Relaxed point defects in Cu3NbO4 (I-42m)

Each is one defect in a periodic cell, named by the atoms that it adds and removes. Nearby atoms may have rearranged, and its site needn't be the most stable one. Unless it was free, the lattice is the bulk crystal's, which may come from another functional.

One Cu vacancy (Cu29Nb10O40, charge -1), loosely relaxed in r2SCAN:
79
Lattice="4.6504 0 9.1373 -9.3009 4.6504 0 -4.6504 -9.3009 0" pbc="T T T"
Nb -2.141 -2.291 0.049
Nb -6.981 -6.943 0.064
Nb -11.606 -2.269 0.055
Cu -4.923 -0.057 0.065
Nb -6.77 2.46 0.169
O -5.875 -3.553 0.894
O -8.145 -5.767 1.004
O -3.42 -1.189 0.992
O -8.031 -1.149 1.01
O -10.402 1.048 0.982
O -3.359 -5.727 1.098
Cu -0.015 0.014 1.086
O -10.612 -3.423 1.16
O -8.026 3.391 1.162
O -5.884 -7.914 1.279
O -5.579 1.451 1.294
Cu -6.761 -0.008 1.946
Cu -9.116 -2.452 2.005
Cu -5.17 -2.325 2.163
Cu -6.946 -4.921 2.329
Cu -0.351 -2.404 2.313
Cu -2.217 -0.568 2.332
Cu -4.502 -6.675 2.379
Cu -2.315 -4.667 2.666
Cu -4.399 2.514 2.655
O -3.741 -3.474 3.32
O -10.182 -1.187 3.299
O -8.134 1.095 3.293
O -8.226 -3.625 3.44
O -3.303 0.921 3.399
O -5.661 -1.001 3.481
O -3.628 -7.967 3.692
O -5.827 -5.79 3.681
O -0.886 -1.05 3.717
O -5.729 3.452 3.765
Cu -2.271 -2.483 4.177
Cu -6.866 -2.445 4.283
Cu -2.307 -6.548 4.513
Nb -9.209 0.029 4.463
Nb -4.628 -4.642 4.599
Nb -4.5 0.018 4.608
Cu -7.22 2.255 4.619
Nb -9.289 -4.63 4.67
Cu -2.707 2.278 4.705
Nb 0.147 0.142 4.797
O -8.071 -1.159 5.399
O -10.505 -3.387 5.51
O -3.477 -1.297 5.542
O -1.037 -3.509 5.594
O -5.772 1.052 5.599
O -5.631 -3.454 5.694
O -3.715 -5.838 5.804
O -8.127 -5.636 5.841
O -1.155 1.086 5.802
O 1.36 -0.888 5.874
Cu -2.206 -4.785 6.483
Cu 0.219 -2.365 6.54
Cu -7.444 0.053 6.73
Cu -2.683 -0.088 6.831
Cu -4.507 1.883 6.804
Cu -6.97 -4.284 6.896
Cu -9.435 -2.953 6.979
Cu -4.905 -6.993 7.056
Cu -4.597 -2.276 7.228
Cu 2.521 0.041 7.322
O -3.196 -3.52 7.844
O -1.151 -1.249 7.886
O -6.033 -1.125 7.919
O -5.688 3.215 7.924
O -1.263 -5.953 7.983
O 1.316 -3.34 8.127
O 1.199 1.243 8.141
O -5.806 -5.65 8.179
O -3.157 1.315 8.189
O -8.14 -3.403 8.255
Cu 0.015 -4.686 8.648
Cu -4.565 -0.058 8.676
Nb -2.271 -2.284 9.039
Cu -4.593 -4.146 9.091

One Nb vacancy (Cu30Nb9O40, charge -5), relaxed in r2SCAN:
79
Lattice="4.6504 0 9.1373 -9.3009 4.6504 0 -4.6504 -9.3009 0" pbc="T T T"
Cu -4.636 -4.98 0.039
Nb -11.693 -2.257 0.152
Cu -0.382 -0.01 0.197
Nb -6.808 2.349 0.193
O -3.54 -1.033 0.613
O -1.381 -3.278 0.746
O -8.36 -5.694 0.867
O -8.079 -1.071 0.932
O -5.824 -3.514 0.97
O -6.022 -7.915 1.095
O -3.209 -5.615 1.3
O -10.504 -3.193 1.27
O -5.693 1.227 1.266
O -7.831 3.402 1.375
Cu -4.869 -6.575 1.975
Cu -2.3 -0.562 1.958
Cu -1.509 -4.449 2.163
Cu -7.29 -5.276 2.343
Cu -5.122 -2.385 2.31
Cu -8.885 -2.227 2.308
Cu -6.774 -0.42 2.271
Cu -3.559 -9.086 2.42
Cu -4.531 2.269 2.672
Cu 0.316 -2.214 3.105
O -3.14 1.045 3.343
O -4.14 -7.697 3.445
O -1.091 -1.03 3.355
O -8.327 -3.675 3.503
O -3.736 -3.552 3.522
O -10.268 -1.037 3.451
O -7.782 1.001 3.456
O -5.958 -5.562 3.593
Cu -2.28 -2.426 3.594
O -5.379 -0.987 3.617
O -5.776 3.371 3.691
Cu -6.945 -2.302 4.088
Cu -1.428 1.066 4.364
Cu -2.663 -7.578 4.505
Nb -9.201 0.138 4.512
Nb -9.489 -4.649 4.687
Nb -4.824 -4.567 4.687
Nb -4.159 0.079 4.69
Cu -7.139 2.212 4.996
O -8.148 -1.25 5.408
O -1.167 -7.859 5.637
O -1.198 -3.602 5.614
O -5.399 1.164 5.572
O -5.86 -3.321 5.684
O -8.333 -5.518 5.849
O -3.999 -5.751 5.904
O -3.595 -1.234 5.978
O -0.479 0.735 6.014
Cu 0.009 -2.338 6.307
Cu -1.988 -0.317 6.283
Cu -2.463 -4.782 6.409
Cu 2.208 0.205 6.419
O 1.669 -1.554 6.727
Cu -7.704 -0.137 6.835
Cu -7.076 -4.333 6.89
Cu -4.301 2.056 6.887
Cu -5.336 -7.036 7.006
Cu -9.148 -2.299 6.98
Cu -4.749 -2.319 7.26
O -1.298 -5.709 7.861
O -3.225 -7.966 8.026
O -3.286 -3.478 7.956
O -1.187 -1.326 7.984
O -6.142 -1.146 7.987
O -5.386 3.322 8.049
O -5.967 -5.652 8.156
O 1.143 -3.618 8.19
O -8.217 -3.431 8.314
O -3.334 1.247 8.397
Nb 2.284 -2.127 8.703
Cu -4.822 0.067 8.757
Cu -0.18 0.318 8.799
Nb -2.346 -6.735 9.1
Cu -4.805 -4.156 9.089
Nb -2.281 -2.322 9.113

One Nb vacancy (Cu30Nb9O40, charge -4, atomic moments summing to 1 μB), loosely relaxed in r2SCAN:
79
Lattice="4.6504 0 9.1373 -9.3009 4.6504 0 -4.6504 -9.3009 0" pbc="T T T"
Nb -6.953 -6.784 0.043
Cu -9.297 -4.087 0.046
Cu -0.533 0.044 0.142
Cu -4.345 -4.767 0.179
Nb -11.616 -2.292 0.176
Nb -6.872 2.394 0.173
O -1.53 -3.186 0.57
O -3.603 -1.039 0.595
O -5.75 -3.473 0.872
O -8.086 -1.072 0.891
O -8.206 -5.621 0.954
O -5.853 -7.828 1.225
O -3.357 -5.922 1.344
O -10.519 -3.321 1.346
O -5.736 1.334 1.278
O -7.985 3.401 1.313
Cu -2.378 -0.629 1.943
Cu -1.366 -4.223 2.045
Cu -5.053 -2.352 2.239
Cu -8.685 -2.342 2.231
Cu -6.808 -0.37 2.219
Cu -7.179 -5.303 2.489
Cu -4.691 -7.551 2.683
Cu -12.261 -4.669 2.67
Cu -4.657 2.439 2.655
Cu 0.19 -2.121 3.088
O -10.081 -0.873 3.255
O -1.217 -0.946 3.385
O -7.825 1.118 3.438
O -3.355 1.169 3.408
O -8.247 -3.68 3.55
O -3.75 -3.579 3.529
Cu -2.348 -2.395 3.64
O -5.459 -0.973 3.557
O -5.832 -5.828 3.67
O -5.898 3.537 3.701
Cu -2.069 -6.707 3.762
O -3.352 -7.982 3.95
Cu -6.872 -2.321 4.09
Cu -1.783 1.325 4.491
Nb -9.106 0.193 4.59
Nb -9.356 -4.701 4.736
Nb -4.804 -4.619 4.695
Nb -4.349 0.117 4.702
Cu -7.298 2.389 4.94
O -8.121 -1.26 5.359
O -5.624 1.173 5.582
O -1.296 -8.271 5.704
O -1.191 -3.701 5.679
O -5.882 -3.407 5.691
Cu 1.28 0.492 5.691
O -8.217 -5.764 5.769
O -3.881 -5.65 5.94
O -3.705 -1.201 5.933
O -0.624 0.89 5.947
Cu -2.084 -0.314 6.235
Cu -0.089 -2.29 6.299
O 1.502 -1.252 6.595
Cu -2.235 -5.039 6.717
Cu -7.638 -0.202 6.808
Cu -7.105 -4.53 6.864
Cu -4.435 1.989 6.875
Cu -5.255 -6.902 7.05
Cu -9.454 -3.009 7.063
Cu -4.766 -2.387 7.242
O -3.25 -3.491 7.912
O -1.231 -1.246 7.894
O -5.434 3.413 7.946
O -1.064 -5.914 8.022
O 1.101 -3.517 7.969
O -6.14 -1.161 7.966
O 1.277 1.417 8.167
O -5.917 -5.594 8.257
O -8.097 -3.451 8.334
O -3.339 1.264 8.322
Nb 2.191 -1.993 8.516
Cu -4.869 0.12 8.735
Cu -0.281 0.28 8.865
Nb -2.264 -2.306 9.059

One interstitial Cu atom (Cu31Nb10O40, charge +1), loosely relaxed in r2SCAN:
81
Lattice="4.6504 0 9.1373 -9.3009 4.6504 0 -4.6504 -9.3009 0" pbc="T T T"
Cu -5.028 -0.012 0.02
Nb -6.942 -6.953 0.099
Nb -11.558 -2.305 0.076
Cu -0.326 -0.04 0.127
Nb -6.815 2.459 0.139
O -10.233 1.11 0.787
O -5.967 -3.537 0.886
O -3.442 -1.162 0.912
O -8.083 -1.11 0.866
O -8.166 -5.765 0.974
O -3.286 -5.763 1.126
O -8.075 3.477 1.127
O -10.6 -3.487 1.245
O -5.799 -7.945 1.286
O -5.655 1.415 1.259
Cu -9.034 -2.387 1.992
Cu -6.903 0.002 1.986
Cu -2.094 -0.318 2.144
Cu -2.049 -4.375 2.195
Cu -0.369 -2.339 2.216
Cu -4.599 -6.541 2.321
Cu -7.057 -5.143 2.413
Cu -5.925 -2.42 2.356
Cu -3.513 -2.367 2.355
Cu -11.85 -4.657 2.464
Cu -4.463 2.434 2.653
O -10.229 -1.114 3.27
O -3.4 0.844 3.325
O -8.166 1.112 3.275
O -8.24 -3.614 3.422
O -3.47 -7.981 3.616
O -3.437 -3.717 3.623
O -5.887 -1.057 3.581
O -0.82 -0.972 3.563
O -5.807 3.555 3.577
O -5.81 -5.859 3.713
Cu -2.186 -6.557 4.528
Cu -2.133 -2.168 4.502
Nb -9.225 0.027 4.457
Nb -9.287 -4.662 4.624
Nb -4.614 -0.015 4.554
Cu -2.739 2.182 4.621
Cu -7.301 2.305 4.604
Nb -4.585 -4.795 4.714
Nb 0.207 0.144 4.729
Cu -7.032 -2.701 4.782
O -8.167 -1.2 5.443
O -10.482 -3.476 5.541
O -5.814 1.106 5.533
O -1.071 -3.565 5.609
O -3.608 -1.287 5.572
O -1.113 1.093 5.711
O -3.622 -5.988 5.831
O -8.157 -5.726 5.765
O -5.606 -3.598 5.787
O 1.368 -0.872 5.88
Cu 0.17 -2.324 6.457
Cu -2.109 -4.907 6.586
Cu -2.608 -0.056 6.73
Cu -7.458 0.011 6.728
Cu -4.489 1.857 6.71
Cu -7.102 -4.401 6.894
Cu -9.383 -2.914 6.971
Cu -4.882 -7.078 7.109
Cu -4.645 -2.352 7.229
Cu 2.541 0.105 7.311
O -3.226 -3.575 7.785
O -1.147 -1.263 7.853
O -6.046 -1.157 7.9
O -5.565 3.269 7.876
O 1.328 -3.312 8.048
O -1.17 -5.974 8.055
O -3.179 1.35 8.118
O -5.832 -5.673 8.154
O 1.211 1.238 8.186
O -8.129 -3.441 8.315
Cu -4.534 -0.062 8.486
Cu 0.064 -4.635 8.758
Nb -2.328 -2.3 8.938
Cu -4.593 -4.174 9.105
Nb 2.53 -2.266 9.078

O in place of one Cu atom (Cu29Nb10O41, charge -2, atomic moments summing to 1 μB), relaxed in r2SCAN:
80
Lattice="4.6504 0 9.1373 -9.3009 4.6504 0 -4.6504 -9.3009 0" pbc="T T T"
Nb -2.214 -2.28 0.033
Cu -4.963 -0.15 0.042
Nb -6.733 -7.156 0.225
Nb -6.759 2.271 0.161
O -4.626 -7.68 0.323
O -5.877 -3.592 0.911
O -7.929 -5.83 0.974
O -10.869 -3.587 1.044
O -10.383 1.151 0.978
O -3.548 -1.355 1.085
O -8.047 -1.278 1.08
O -3.296 -5.717 1.203
O -5.535 1.323 1.297
O -7.865 3.242 1.289
Cu -9.397 -2.516 1.749
O -6.357 -7.818 2.027
Cu -6.784 -0.086 1.975
Cu -4.669 -6.87 2.092
Cu -5.162 -2.411 2.231
Cu -0.264 -2.268 2.25
Cu -2.473 -0.239 2.164
Cu -12.059 -4.622 2.443
Cu -4.4 2.723 2.428
Cu -2.171 -4.657 2.502
Cu -7.026 -4.814 2.583
O -10.146 -1.231 3.264
O -8.089 1.05 3.28
O -8.359 -3.542 3.365
O -3.597 -3.503 3.371
O -5.568 -5.786 3.542
O -5.792 -1.132 3.53
O -0.908 -0.922 3.601
O -3.705 1.006 3.587
O -3.395 -7.977 3.678
O -5.743 3.435 3.706
Cu -2.268 -2.232 3.917
Cu -6.885 -2.794 4.438
Nb -9.233 0.034 4.417
Cu -2.142 -6.511 4.608
Nb -9.234 -4.702 4.648
Nb -4.515 -4.636 4.618
Cu -7.296 2.278 4.603
Cu -2.547 2.31 4.577
Nb -4.726 -0.076 4.699
Nb 0.167 0.156 4.74
O -1.163 -3.389 5.334
O -8.043 -1.206 5.303
O -10.357 -3.486 5.581
O -3.512 -1.283 5.557
O -5.567 -3.512 5.707
O -5.901 1.02 5.738
O -1.103 1.215 5.685
O -3.559 -5.803 5.784
O -8.131 -5.737 5.835
O 1.165 -1.037 5.837
Cu -1.86 -4.64 6.647
Cu -0.046 -6.516 6.686
Cu 0.021 -2.73 6.726
Cu -7.519 -0.058 6.791
Cu -4.645 2.096 6.821
Cu -2.86 -0.116 6.897
Cu 2.505 0.209 6.886
Cu -4.485 -7.365 7.026
Cu -6.805 -4.721 7.242
O -7.911 -3.206 7.309
Cu -4.781 -2.338 7.31
O -3.279 -3.547 7.841
O -1.233 -1.322 7.901
O -1.354 -5.921 8.026
O -5.859 3.374 7.983
O -5.673 -5.986 8.106
O 1.269 -3.356 8.115
O -6.187 -1.2 8.073
O -3.289 1.218 8.226
O 1.366 1.048 8.342
Cu -4.741 -0.083 8.674
Cu 0.084 -4.893 9.022
Nb -7.368 -2.512 8.994
Cu -4.67 -4.335 9.084
Nb -2.329 -2.388 9.06

O in place of one Nb atom (Cu30Nb9O41, charge -2, atomic moments summing to 1 μB), relaxed in r2SCAN:
80
Lattice="4.6504 0 9.1373 -9.3009 4.6504 0 -4.6504 -9.3009 0" pbc="T T T"
Nb -7.081 -6.794 0.032
Cu -4.912 -0.125 0.194
Nb -6.847 2.312 0.188
Cu -0.482 0.165 0.295
O -1.332 -3.452 0.836
O -8.112 -1.085 0.824
O -8.296 -5.602 0.878
O -5.888 -3.525 0.934
O -3.406 -1.265 0.941
O -3.488 -5.681 1.041
O -10.503 -3.14 1.104
O -5.917 -7.725 1.29
O -5.623 1.312 1.298
O -7.969 3.165 1.413
Cu -4.941 -2.233 2.06
Cu -8.878 -2.263 2.159
Cu -6.824 -0.407 2.173
Cu -2.312 -4.322 2.333
Cu -0.467 -2.404 2.264
Cu -4.253 -6.828 2.392
Cu -7.279 -5.18 2.407
Cu 1.187 -0.096 2.582
Cu -1.319 0.263 2.838
Cu -4.585 2.314 2.769
O -10.34 -1.09 3.281
O -8.156 0.998 3.289
O -8.367 -3.642 3.443
O -3.777 -3.452 3.369
O -3.244 0.932 3.375
O -5.814 -5.627 3.507
O -5.502 -0.976 3.605
O -5.903 3.417 3.724
O -3.851 -8.068 3.757
Cu -2.378 -6.965 3.85
Cu -6.971 -2.299 3.943
O -1.073 -1.386 3.885
Nb -9.208 -0.07 4.443
Nb -4.743 -4.567 4.635
Cu -2.4 -2.801 4.577
Cu -6.959 1.822 4.563
Cu -2.782 2.514 4.593
Nb -9.447 -4.662 4.652
Nb -4.314 0.026 4.699
O -0.195 -1.077 5.082
O -1.259 -7.815 5.372
O -8.157 -1.334 5.4
O -5.872 -3.338 5.536
O -1.543 1.483 5.637
O -0.931 -3.662 5.717
O -5.536 1.082 5.73
O -8.217 -5.48 5.839
O -3.369 -1.189 5.774
O -3.913 -5.75 5.881
Cu -2.389 -4.75 6.354
Cu 0.423 -2.399 6.386
Cu 2.358 0.302 6.384
Cu -1.497 -0.121 6.495
Cu -4.762 -7.425 6.712
Cu -7.442 -0.095 6.656
Cu -9.449 -2.723 6.9
Cu -4.392 2.181 6.907
Cu -6.724 -4.379 6.983
Cu -4.716 -2.346 7.05
O 1.772 -1.276 7.056
O -1.379 -5.859 7.903
O -3.273 -3.45 7.859
O -1.105 -1.335 7.928
O -6.052 -1.102 7.872
O 1.209 -3.51 7.967
O 1.138 1.413 8.106
O -6.009 -5.719 8.228
O -8.167 -3.361 8.167
O -3.193 1.174 8.222
O -5.236 3.324 8.35
Cu -4.729 0.102 8.664
Cu -0.051 -4.745 8.844
Nb 2.37 -2.115 8.837
Cu -4.805 -4.215 8.918
Nb -2.275 -2.322 9.04
Nb -7.015 -2.194 9.127

Cu in place of one O atom (Cu31Nb10O39, charge +1), loosely relaxed in r2SCAN:
80
Lattice="4.6504 0 9.1373 -9.3009 4.6504 0 -4.6504 -9.3009 0" pbc="T T T"
Nb -11.627 -2.316 0.005
Cu -4.973 -0.054 0.033
Nb -2.192 -2.316 0.071
Nb -7.04 -6.992 0.193
Cu -0.418 -0.118 0.189
Nb -6.847 2.433 0.185
O -3.597 -5.833 0.847
O -5.842 -3.536 0.855
O -3.518 -1.295 1.025
O -10.481 1.026 1.028
O -7.982 -1.133 1.051
O -8.055 -5.745 1.162
O -10.679 -3.553 1.17
O -8.068 3.429 1.236
O -5.887 -8.035 1.317
O -5.614 1.459 1.279
Cu -9.311 -2.341 1.74
Cu -6.724 0.005 2.006
Cu -2.446 -4.967 2.141
Cu -5.11 -2.359 2.188
Cu -0.281 -2.351 2.218
Cu -2.243 -0.49 2.236
Cu -6.82 -4.547 2.434
Cu -4.515 -7.36 2.597
Cu -12.055 -4.504 2.572
Cu -4.507 2.559 2.662
O -3.562 -3.63 3.349
O -8.373 -3.522 3.319
O -10.299 -1.103 3.303
O -3.366 0.96 3.334
O -8.132 1.121 3.285
Cu -2.416 -7.062 3.543
O -5.719 -5.879 3.483
O -5.657 -1.027 3.484
O -5.904 3.644 3.534
O -0.88 -0.99 3.644
Cu -2.305 -2.313 4.031
Cu -6.894 -2.527 4.194
Nb -9.211 0.023 4.402
Nb -9.287 -4.644 4.544
Nb -4.697 -4.628 4.505
Nb -4.51 0.037 4.568
Cu -2.655 2.319 4.58
Nb 0.204 0.152 4.664
Cu -7.26 2.268 4.686
O -8.083 -1.208 5.302
O -1.184 -3.504 5.357
O -3.48 -1.25 5.539
O -5.758 1.148 5.523
O -10.456 -3.535 5.648
O -5.709 -3.455 5.614
O -1.072 1.149 5.63
O -8.1 -5.601 5.692
O -3.757 -5.615 5.834
O 1.249 -0.942 5.813
Cu -2.549 -6.982 5.879
Cu 0.031 -2.639 6.645
Cu -7.525 -0.001 6.645
Cu -1.758 -4.63 6.801
Cu -4.527 1.78 6.829
Cu -5.124 -6.91 6.932
Cu -6.951 -4.288 6.889
Cu -2.704 -0.062 6.86
Cu -9.34 -3.06 7.075
Cu -4.635 -2.286 7.155
Cu 2.327 -0.016 7.33
O -3.22 -3.495 7.841
O -1.171 -1.255 7.848
O -6.125 -1.166 7.825
O 1.365 -3.323 8.014
O -5.668 3.227 7.962
O -1.331 -6.035 8.067
O -5.813 -5.691 8.245
O -3.264 1.289 8.227
O -8.122 -3.64 8.349
O 1.113 1.235 8.261
Cu 0.026 -4.668 8.605
Cu -4.675 -0.268 8.845
Nb -2.27 -2.287 9.024
Cu -4.585 -4.182 9.075

Nb in place of one O atom (Cu30Nb11O39, charge +1), relaxed in r2SCAN:
80
Lattice="4.6504 0 9.1373 -9.3009 4.6504 0 -4.6504 -9.3009 0" pbc="T T T"
Nb -7.181 -6.926 0.013
Cu -4.794 -5.042 0.129
Nb -2.309 -2.441 0.072
Nb -6.633 2.276 0.075
Cu -5.02 -0.175 0.186
Nb -11.716 -2.386 0.439
O -6.043 -3.559 0.949
O -5.987 -8.015 1.029
O -8.277 -5.767 1.035
O -3.533 -1.298 1.039
O -8.206 -1.174 0.99
O -10.452 0.964 0.982
O -7.744 3.385 1.143
Nb -4.332 -9.049 1.279
O -3.357 -5.595 1.314
O -10.284 -3.291 1.339
O -5.611 1.313 1.349
Cu -5.208 -2.293 2.116
Cu -6.962 -0.24 2.166
Cu -2.286 -0.693 2.316
Cu -6.999 -5.218 2.371
Cu -0.511 -2.521 2.381
Cu -2.221 -4.504 2.649
Cu -9.067 -2.176 2.58
Cu -3.985 -6.913 2.821
Cu -4.518 2.446 2.75
Cu -11.497 -3.914 2.918
O -0.489 -0.65 3.019
O -3.81 -3.342 3.3
O -3.278 0.901 3.294
O -8.159 1.168 3.313
O -5.57 -5.827 3.518
O -8.043 -3.697 3.487
O -5.608 -0.923 3.507
O -5.778 3.73 3.614
O -1.079 -5.755 3.685
Cu -6.92 -2.235 4.087
Cu -2.317 -2.616 4.354
Cu -2.616 2.282 4.53
Nb -4.702 -4.471 4.567
Nb 0.075 -4.459 4.557
Nb -4.426 0.067 4.605
Nb 0.281 0.348 4.588
Cu -7.068 2.277 4.613
Cu -2.484 -6.956 4.724
Nb -9.075 -4.727 4.692
O -8.118 -1.174 5.416
O -3.382 -1.274 5.47
O -5.858 -3.44 5.635
O -0.93 -3.147 5.588
O 1.183 -0.951 5.623
O -5.727 1.131 5.551
O -1.152 1.096 5.553
O -7.894 -5.719 5.808
O -3.553 -5.394 5.759
O -9.943 -3.696 6.063
Cu -4.579 -6.961 6.489
Cu -2.057 -4.366 6.604
Cu -2.536 -8.601 6.653
Cu -0.25 -6.381 6.654
Cu 0.429 -2.261 6.881
Cu -2.739 -0.174 6.885
Cu -7.641 -0.088 6.894
Cu -4.598 1.544 6.995
Cu -6.786 -4.429 7.138
Cu -4.975 -2.465 7.341
Cu -9.509 -4.792 7.815
O -3.4 -3.453 7.904
O -1.25 -1.257 7.944
O -5.886 2.991 7.884
O -5.618 -5.981 7.991
O -1.479 -5.813 8.014
O -6.402 -1.322 7.981
O 1.079 -3.509 8.249
O -3.173 1.2 8.225
O 1.021 1.161 8.204
O -8.119 -3.701 8.499
Cu -4.858 -0.378 8.823
Cu -4.918 -4.451 9.081
Nb -2.397 -2.301 9.062

Nb in place of one O atom (Cu30Nb11O39, charge +2, atomic moments summing to 0.9 μB), relaxed in r2SCAN:
80
Lattice="4.6504 0 9.1373 -9.3009 4.6504 0 -4.6504 -9.3009 0" pbc="T T T"
Cu -4.706 -5.006 0.047
Nb -7.19 -6.83 0.059
Nb -11.661 -2.309 0.238
Cu -5.018 -0.104 0.187
Nb -6.682 2.312 0.176
O -5.938 -3.55 0.877
O -10.485 1.023 0.88
O -3.553 -1.275 1.012
O -8.182 -1.204 0.973
O -6.047 -7.961 1.094
O -8.29 -5.69 1.099
O -3.321 -5.674 1.273
O -10.387 -3.275 1.27
O -7.759 3.435 1.267
Nb 0.137 0.167 1.376
O -5.609 1.333 1.4
Cu -6.925 -0.18 2.076
Cu -5.247 -2.334 2.15
Cu -0.548 -2.534 2.322
Cu -2.39 -0.721 2.38
Cu -7.058 -5.278 2.5
Cu -9.022 -2.24 2.486
Cu -2.227 -4.525 2.61
Cu -3.972 -6.964 2.83
Cu -11.548 -3.995 2.862
Cu -4.56 2.405 2.855
O -0.599 -0.699 3.112
O -8.2 1.141 3.238
O -3.777 -3.376 3.273
O -3.335 0.895 3.409
O -5.55 -5.842 3.518
O -8.132 -3.72 3.54
O -5.639 -0.98 3.505
O -10.343 -1.126 3.574
O -5.822 3.703 3.64
Cu -6.951 -2.289 4.083
Cu -2.326 -2.639 4.363
Nb -9.227 0.136 4.499
Cu -7.032 2.147 4.525
Nb -4.62 -4.542 4.555
Nb 0.228 0.351 4.615
Nb -4.503 0.002 4.656
Cu -2.732 2.278 4.7
Cu -2.447 -7.114 4.753
Nb -9.213 -4.677 4.759
O -8.115 -1.168 5.431
O -3.424 -1.297 5.543
O 1.16 -1.03 5.517
O -5.784 -3.425 5.562
O -0.884 -3.173 5.553
O -5.807 1.035 5.646
O -1.179 1.119 5.617
O -3.529 -5.542 5.771
O -8.042 -5.663 5.923
O -10.12 -3.566 6.036
Cu -2.092 -4.402 6.411
Cu -4.566 -7.037 6.63
Cu -0.195 -6.319 6.714
Cu 1.961 0.264 6.789
Cu -6.375 -4.678 6.898
Cu 0.344 -2.216 6.887
Cu -2.692 -0.096 6.877
Cu -7.535 -0.033 6.873
Cu -4.579 1.654 6.958
Cu -4.779 -2.387 7.234
O -6.01 3.189 7.709
Cu -9.401 -4.764 7.825
O -3.273 -3.459 7.833
O -6.21 -1.282 7.946
O -1.219 -1.192 7.927
O -1.472 -5.796 8.024
O -5.648 -5.931 8.144
O 1.13 -3.45 8.207
O 1.047 1.251 8.218
O -3.202 1.27 8.257
O -8.24 -3.624 8.707
Cu -4.703 -0.213 8.747
Nb -2.329 -2.288 9.047
Cu -4.645 -4.249 9.084
Nb 2.353 -2.324 9.133

Nb in place of one Cu atom (Cu29Nb11O40, charge +4), relaxed in r2SCAN:
80
Lattice="4.6504 0 9.1373 -9.3009 4.6504 0 -4.6504 -9.3009 0" pbc="T T T"
Nb -2.203 -2.262 0.049
Cu -9.198 4.153 0.042
Nb -7.191 -7.031 0.131
Cu -5.039 -0.127 0.06
Nb -6.763 2.431 0.229
O -5.772 -3.582 0.767
O -8.163 -1.121 0.786
O -3.456 -1.175 1.008
O -1.253 -3.576 1.07
O -3.431 -6.047 1.211
O -8.142 -5.812 1.177
O -10.607 -3.4 1.152
O -5.842 -7.954 1.329
O -5.667 1.313 1.308
O -7.898 3.54 1.331
Cu -7.099 -4.153 2.077
Cu -5.144 -2.319 2.088
Cu -0.173 -2.31 2.108
Cu -6.929 -0.271 2.07
Cu -8.879 -2.305 2.154
Cu -2.263 -0.582 2.34
Nb -4.605 -6.961 2.369
Cu -11.067 -4.759 2.416
Cu -2.312 -4.606 2.567
Cu -4.478 2.425 2.643
O -8.171 1.072 3.243
O -10.253 -1.206 3.284
O -5.652 -5.767 3.406
O -3.71 -3.477 3.367
O -8.321 -3.699 3.545
O -5.611 -0.998 3.463
O -3.296 0.967 3.508
O -3.633 -8.074 3.56
O -0.916 -1.02 3.665
O -5.857 3.406 3.828
Cu -6.947 -2.342 3.939
Cu -2.359 -2.32 4.18
Nb -9.222 -0.006 4.415
Nb -4.653 -4.532 4.641
Cu -2.142 -6.603 4.694
Nb -4.537 0.02 4.658
Cu -7.283 2.086 4.695
Nb -9.356 -4.696 4.793
Nb 0.084 0.008 4.878
Cu -2.856 2.269 4.851
O -1.17 -3.494 5.356
O -8.08 -1.266 5.352
O -1.153 -8.126 5.747
O -3.609 -5.705 5.703
O -5.786 -3.477 5.661
O -3.552 -1.268 5.66
O -5.804 1.046 5.67
O -1.12 1.072 5.836
O -8.097 -5.598 5.938
O 1.198 -1.115 5.884
Cu -1.877 -4.728 6.688
Cu 0.024 -2.689 6.685
Cu -7.461 -0.008 6.693
Cu -0.001 -6.624 6.759
Cu -4.796 -6.866 6.876
Cu -2.669 0 6.872
Cu -4.582 1.937 6.875
Cu 2.269 0.183 7.034
Cu -6.895 -4.384 7.068
Cu -4.661 -2.333 7.147
O -3.237 -3.55 7.812
O -1.183 -1.276 7.826
O -6.029 -1.112 7.867
O -5.814 3.443 7.952
O -1.414 -6.033 8.143
O -8.246 -3.391 8.123
O 1.326 -3.358 8.099
O -5.754 -5.736 8.217
O 1.023 1.198 8.186
O -3.227 1.383 8.247
Cu -0.05 -4.666 8.44
Cu -4.675 0.063 8.667
Nb -6.903 -2.385 8.975
Nb -2.296 -2.306 8.979
Cu -4.597 -4.154 9.087

One Cu vacancy (Cu23Nb8O32), relaxed in r2SCAN:
63
Lattice="-9.3009 0 0 4.6504 4.6504 9.1373 0 18.6018 18.2746" pbc="T T T"
Cu -4.65 2.325 2.364
Cu -2.264 2.296 3.786
Cu -7.037 2.354 3.786
Nb -4.667 4.68 4.602
O -3.599 3.474 5.554
O 0.929 3.571 5.686
O -1.168 5.79 5.72
O -5.872 5.545 5.807
Cu -2.762 4.749 6.737
Cu 0 6.976 6.853
Cu 2.226 4.214 6.969
O 1.186 5.808 7.986
O -3.405 6.047 8.019
O -5.896 7.905 8.019
Nb -2.206 6.997 9.056
Nb 2.206 6.954 9.056
Cu -4.679 9.24 9.92
O -1.023 5.818 9.989
O 1.023 8.133 9.989
O 3.207 5.835 10.155
O -3.207 8.117 10.155
Cu 2.183 8.86 11.333
Cu 0 11.626 11.422
Cu -2.766 9.443 11.51
O 1.092 10.311 12.547
O -1.122 8.329 12.572
O 3.509 8.419 12.688
O -3.493 10.603 12.854
O -5.808 12.649 12.854
Nb 0.016 13.922 13.739
Nb -4.672 9.421 13.787
Cu 1.91 11.54 13.843
Cu -1.91 11.712 13.843
Nb -4.629 13.832 13.787
O -5.58 15.031 14.824
O -3.483 12.812 14.857
O 1.222 13.057 14.944
Cu 0 11.626 15.645
Cu -1.889 13.853 15.874
Cu 0 16.277 15.99
Cu -6.877 14.388 16.106
Cu -4.65 16.277 16.336
O -3.22 15.055 17.036
O 3.465 12.794 17.123
O 1.149 15.225 17.289
O -1.149 17.328 17.289
Cu -4.737 14.367 18.138
Cu -4.564 18.186 18.138
Nb -6.946 16.293 18.241
Nb -2.355 16.26 18.241
Cu 0.029 18.663 19.057
O -1.353 15.154 19.408
O 3.335 15.185 19.433
O -3.335 17.368 19.433
O 1.353 17.399 19.408
Cu 0 16.277 20.479
Cu -6.833 19.042 20.47
Cu -1.884 18.459 20.648
O 3.559 17.592 21.684
O -3.528 19.574 21.709
O 1.141 19.483 21.825
O 3.599 19.778 23.829
O -1.431 22.149 26.173
